Relaxed surfaces of TlGaO4H2 (Pmn21)

Miller indices refer to the conventional cell with roughly a = 3.2 Å, b = 10.1 Å, c = 4.7 Å. A slab's termination, or an adsorbate's site, needn't be the most stable one. Unless it was free, the lattice is the bulk crystal's, which may come from another functional.

A (010) slab (2 Ga, 4 H, 8 O and 2 Tl atoms), relaxed in r2SCAN+rVV10:
16
Lattice="3.1743 0 0 0 4.4936 0 0 0 23.6249" pbc="T T F"
O 0 1.14 7.043
H 0 0.289 7.554
Tl 1.587 2.189 8.166
O 0 3.555 8.798
O 1.587 0.988 10.027
Ga 0 4.466 10.535
H 1.587 2.344 10.756
O 1.587 3.203 11.304
O 0 0.956 12.321
H 0 0.097 12.868
Ga 1.587 2.22 13.09
O 0 3.234 13.598
O 1.587 1.308 14.827
Tl 0 4.435 15.459
H 1.587 2.536 16.07
O 1.587 3.387 16.581

A (010) slab (4 Ga, 8 H, 16 O and 4 Tl atoms), relaxed in r2SCAN+rVV10 with the first 18 atoms held:
32
Lattice="3.1743 0 0 0 4.4936 0 0 0 34.0281" pbc="T T F"
O 1.587 3.252 11.319
O 0 1.005 12.306
H 0 0.172 12.87
Ga 1.587 2.288 13.077
O 0 3.279 13.623
O 1.587 1.287 14.744
Tl 0 0.011 15.468
H 1.587 2.42 15.802
O 1.587 3.216 16.425
O 0 0.969 17.603
H 0 0.174 18.226
Tl 1.587 2.258 18.56
O 0 3.534 19.284
O 1.587 1.033 20.405
Ga 0 0.041 20.952
H 1.587 2.419 21.158
O 1.587 3.252 21.723
O 0 1.005 22.709
O 0 1.196 7.046
H 0 0.346 7.556
Tl 1.587 2.244 8.17
O 0 3.608 8.808
O 1.587 1.041 10.026
Ga 0 0.033 10.54
H 1.587 2.397 10.763
H 0 0.15 23.265
Ga 1.587 2.279 23.488
O 0 3.288 24.002
O 1.587 1.361 25.22
Tl 0 4.491 25.858
H 1.587 2.592 26.472
O 1.587 3.443 26.983
